Relaxed structures: Pnma NiSi(001) on I-42d CuGaTe2(110)

6 cells of NiSi(001) on 2 of CuGaTe2(110), with [1-20] along [1-10]; the film is strained by +4.0% and −4.2% in the plane and −0.5% along its normal. The learned potential PET-MAD placed the film on the substrate, for up to three pairs of terminations. DFT then relaxed up to 6 Å on each side of the interface, with the rest of the substrate held and the rest of the film rigid, and the same atoms of each slab alone.

The interface (22 Cu, 22 Ga, 60 Ni, 60 Si and 44 Te atoms), relaxed in r2SCAN+rVV10:
208
Lattice="4.9109 6.925 0 -9.7651 6.925 0 0 0 50.4" pbc="T T F"
Te -5.002 6.11 7.412
Te 2.336 6.11 7.412
Te -0.088 2.702 7.695
Te -2.515 9.627 7.695
Cu -5.235 3.822 8.386
Cu 2.103 3.822 8.386
Ga -2.907 7.133 8.357
Ga 4.431 7.133 8.357
Cu -5.907 6.836 9.707
Cu 1.431 6.836 9.707
Ga -1.241 3.525 9.892
Te -6.102 9.444 9.858
Te 1.236 9.444 9.858
Ga -3.668 10.45 9.892
Te -8.438 6.148 9.95
Te -1.1 6.148 9.95
Te -4.848 6.083 11.941
Te 2.49 6.083 11.941
Cu 0 0.014 12.001
Cu -2.427 6.939 12.001
Ga -7.308 10.366 12.005
Ga 0.03 10.366 12.005
Te -0.034 2.576 12.056
Te -2.461 9.501 12.056
Cu -1.214 3.462 14.129
Te -1.235 6.019 14.08
Ga -6.096 6.925 14.129
Ga 1.242 6.925 14.129
Cu -3.641 10.387 14.129
Te -3.662 12.944 14.08
Te -3.634 2.637 14.178
Te -6.061 9.562 14.178
Te 0.035 2.637 16.203
Te -2.392 9.562 16.203
Ga 0 0 16.251
Cu -4.883 3.463 16.251
Cu 2.455 3.463 16.251
Te -4.904 6.019 16.3
Te 2.434 6.02 16.3
Ga -2.427 6.925 16.251
Te -6.117 9.482 18.325
Te 1.221 9.482 18.325
Ga -1.214 3.462 18.374
Te -8.516 6.099 18.423
Te -1.178 6.099 18.423
Cu -6.096 6.925 18.374
Cu 1.242 6.925 18.374
Ga -3.641 10.387 18.374
Te -4.847 6.099 20.447
Te 2.491 6.099 20.447
Cu 0 0 20.496
Te -0.021 2.557 20.545
Ga -4.883 3.463 20.496
Ga 2.455 3.463 20.496
Cu -2.427 6.925 20.496
Te -2.448 9.482 20.545
Cu -1.214 3.462 22.619
Te -1.235 6.019 22.57
Ga -6.096 6.925 22.619
Ga 1.242 6.925 22.619
Cu -3.641 10.387 22.619
Te -3.662 12.944 22.57
Te -3.634 2.637 22.667
Te -6.061 9.562 22.667
Te 0.065 2.641 24.666
Cu -4.934 3.564 24.651
Te 2.491 5.932 24.716
Te -2.39 9.558 24.657
Te -4.971 6.086 24.842
Ga -9.728 6.925 24.771
Ga -2.463 6.925 24.753
Cu -7.263 10.3 24.816
Cu 1.161 6.893 26.602
Te 1.215 9.418 26.583
Ga -1.278 3.454 26.796
Ga -3.663 10.327 26.819
Te -1.202 6.085 26.952
Cu -6.159 6.959 26.987
Te -6.13 9.517 26.994
Te -3.655 12.971 26.986
Te 0.365 2.367 28.604
Te -4.647 5.867 28.773
Te 2.158 6.324 28.848
Te -2.455 9.392 28.967
Ga 0.347 10.086 28.968
Cu 4.687 6.79 29.143
Ga -6.976 10.738 29.293
Cu -2.042 6.691 29.395
Si -4.79 11.827 30.499
Si -0.879 4.936 30.709
Si -0.134 8.285 30.734
Si -5.572 8.361 31.026
Si -0.416 1.434 31.056
Ni 0.88 3.4 31.079
Si -5.394 4.909 31.134
Ni 0.972 6.377 31.118
Ni -3.83 9.879 31.118
Ni -3.97 6.737 31.235
Ni -3.921 3.153 31.322
Ni -8.728 6.689 31.348
Ni -6.296 10.411 31.557
Ni 3.514 6.392 31.798
Ni -1.451 6.791 31.816
Ni -1.509 3.142 31.933
Ni -1.4 9.903 31.937
Ni -6.402 6.623 32.108
Si -2.95 4.961 32.319
Si 2.013 8.209 32.256
Si -7.785 8.549 32.253
Si -2.895 11.713 32.279
Si 1.905 4.871 32.469
Si -2.988 8.324 32.5
Si -4.717 10.077 33.299
Si 0.16 3.157 33.397
Si 0.193 6.588 33.355
Si -4.672 13.496 33.427
Si -4.69 6.608 33.492
Si 0.232 10.026 33.473
Ni -1.344 4.893 33.939
Ni -1.34 1.375 33.956
Ni -6.23 4.835 33.981
Ni -1.303 8.315 33.991
Ni -6.219 8.372 33.953
Ni -6.181 11.779 33.958
Ni -3.764 4.86 34.617
Ni 1.12 4.864 34.62
Ni 1.145 8.28 34.594
Ni -8.662 8.356 34.57
Ni -3.764 8.364 34.639
Ni -3.755 11.753 34.586
Si -2.249 3.123 35.137
Si -7.145 6.599 35.125
Si -2.237 6.596 35.174
Si 2.664 6.585 35.164
Si -7.115 10.061 35.177
Si -2.224 10.06 35.17
Si -0.512 1.403 36.164
Si -5.395 4.865 36.164
Si -0.503 4.865 36.164
Si -5.386 8.328 36.164
Si -0.494 8.328 36.164
Si -5.376 11.79 36.164
Ni -3.882 3.133 36.715
Ni 1.01 3.133 36.715
Ni -8.765 6.596 36.715
Ni -3.873 6.596 36.715
Ni 1.019 6.596 36.715
Ni -3.864 10.058 36.715
Ni -1.435 3.132 37.372
Ni -6.318 6.595 37.372
Ni -1.426 6.595 37.372
Ni 3.466 6.595 37.372
Ni -6.309 10.057 37.372
Ni -1.417 10.057 37.372
Si -2.949 4.864 37.924
Si 1.943 4.864 37.924
Si -7.832 8.327 37.924
Si -2.94 8.327 37.924
Si 1.952 8.327 37.924
Si -2.93 11.789 37.924
Si 0.198 3.134 38.922
Si -4.684 6.596 38.922
Si 0.208 6.596 38.922
Si -4.675 10.059 38.922
Si 0.217 10.059 38.922
Si -4.665 13.521 38.922
Ni -1.318 1.401 39.457
Ni -6.2 4.864 39.457
Ni -1.308 4.864 39.457
Ni -6.191 8.326 39.457
Ni -1.299 8.326 39.457
Ni -6.181 11.789 39.457
Ni -3.776 4.865 40.121
Ni 1.116 4.865 40.121
Ni -8.659 8.327 40.121
Ni -3.767 8.327 40.121
Ni 1.125 8.327 40.121
Ni -3.757 11.79 40.121
Si -2.283 3.133 40.585
Si -7.166 6.596 40.585
Si -2.273 6.596 40.585
Si 2.619 6.596 40.585
Si -7.156 10.058 40.585
Si -2.264 10.058 40.585
Si -0.531 1.405 41.725
Si -5.414 4.867 41.725
Si -0.522 4.867 41.725
Si -5.404 8.329 41.725
Si -0.512 8.33 41.725
Si -5.395 11.792 41.725
Ni -3.963 3.136 42.122
Ni 0.929 3.136 42.122
Ni -8.846 6.598 42.122
Ni -3.954 6.598 42.122
Ni 0.938 6.598 42.122
Ni -3.944 10.061 42.122
Ni -1.547 3.135 42.761
Ni -6.429 6.598 42.761
Ni -1.537 6.598 42.761
Ni 3.355 6.598 42.761
Ni -6.42 10.06 42.761
Ni -1.528 10.06 42.761
Si -2.963 4.865 43.041
Si 1.929 4.865 43.041
Si -7.846 8.328 43.041
Si -2.954 8.328 43.041
Si 1.938 8.328 43.041
Si -2.944 11.79 43.041

The strained slab of Pnma NiSi(001) alone (60 Ni and 60 Si atoms), relaxed in r2SCAN+rVV10:
120
Lattice="4.9109 6.925 0 -9.7651 6.925 0 0 0 25.6" pbc="T T F"
Si -0.035 8.329 6.514
Si -4.917 11.791 6.513
Si -0.703 4.935 6.984
Si -5.585 8.398 6.985
Ni 0.968 6.44 7.178
Ni -3.914 9.903 7.178
Si -0.547 1.353 7.254
Ni -3.883 3.218 7.28
Ni 0.857 3.246 7.274
Si -5.43 4.816 7.253
Ni -8.766 6.681 7.28
Ni -4.026 6.708 7.274
Ni 3.478 6.271 7.683
Ni -1.439 6.93 7.668
Ni -1.405 9.734 7.683
Ni -6.322 10.393 7.667
Ni -1.534 3.157 7.968
Ni -6.416 6.619 7.968
Si 1.987 8.219 8.174
Si -2.896 11.681 8.174
Si -2.877 5.04 8.251
Si -7.76 8.503 8.251
Si 1.865 4.856 8.444
Si -3.018 8.319 8.444
Si 0.139 6.619 9.316
Si -4.744 10.082 9.316
Si 0.177 10.009 9.361
Si -4.706 13.472 9.361
Si 0.175 3.132 9.469
Si -4.707 6.594 9.469
Ni -1.331 1.377 9.86
Ni -6.213 4.839 9.86
Ni -1.328 4.87 9.914
Ni -6.211 8.332 9.914
Ni -1.312 8.328 9.94
Ni -6.195 11.79 9.94
Ni 1.141 8.298 10.543
Ni -3.742 11.761 10.543
Ni -3.765 4.83 10.559
Ni 1.127 4.899 10.602
Ni -8.647 8.293 10.559
Ni -3.755 8.361 10.602
Si -2.239 3.109 11.099
Si -7.122 6.572 11.099
Si -2.238 6.587 11.119
Si 2.673 6.609 11.121
Si -7.121 10.05 11.119
Si -2.209 10.072 11.121
Si -0.504 1.399 12.119
Si -5.387 4.861 12.119
Si -0.495 4.861 12.119
Si -5.377 8.324 12.119
Si -0.485 8.324 12.119
Si -5.368 11.786 12.119
Ni -3.874 3.129 12.671
Ni 1.018 3.129 12.671
Ni -8.757 6.592 12.671
Ni -3.865 6.592 12.671
Ni 1.027 6.592 12.671
Ni -3.855 10.054 12.671
Ni -1.427 3.128 13.328
Ni -6.31 6.591 13.328
Ni -1.418 6.591 13.328
Ni 3.474 6.591 13.328
Ni -6.3 10.053 13.328
Ni -1.408 10.053 13.328
Si -2.941 4.86 13.879
Si 1.951 4.86 13.879
Si -7.823 8.323 13.879
Si -2.931 8.323 13.879
Si 1.961 8.323 13.879
Si -2.922 11.785 13.879
Si 0.207 3.13 14.877
Si -4.676 6.592 14.877
Si 0.216 6.592 14.877
Si -4.666 10.055 14.877
Si 0.226 10.055 14.877
Si -4.657 13.517 14.877
Ni -1.309 1.397 15.412
Ni -6.192 4.86 15.412
Ni -1.3 4.86 15.412
Ni -6.183 8.322 15.412
Ni -1.29 8.322 15.412
Ni -6.173 11.785 15.412
Ni -3.768 4.861 16.077
Ni 1.124 4.861 16.077
Ni -8.65 8.323 16.077
Ni -3.758 8.323 16.077
Ni 1.134 8.323 16.077
Ni -3.749 11.786 16.077
Si -2.275 3.129 16.54
Si -7.157 6.591 16.54
Si -2.265 6.591 16.54
Si 2.627 6.591 16.54
Si -7.148 10.054 16.54
Si -2.256 10.054 16.54
Si -0.523 1.401 17.68
Si -5.405 4.863 17.68
Si -0.513 4.863 17.68
Si -5.396 8.325 17.68
Si -0.504 8.325 17.68
Si -5.386 11.788 17.68
Ni -3.955 3.132 18.077
Ni 0.937 3.132 18.077
Ni -8.837 6.594 18.077
Ni -3.945 6.594 18.077
Ni 0.947 6.594 18.077
Ni -3.936 10.057 18.077
Ni -1.538 3.131 18.716
Ni -6.421 6.594 18.716
Ni -1.529 6.594 18.716
Ni 3.363 6.594 18.716
Ni -6.411 10.056 18.716
Ni -1.519 10.056 18.716
Si -2.955 4.861 18.996
Si 1.937 4.861 18.996
Si -7.837 8.324 18.996
Si -2.945 8.324 18.996
Si 1.947 8.324 18.996
Si -2.936 11.786 18.996
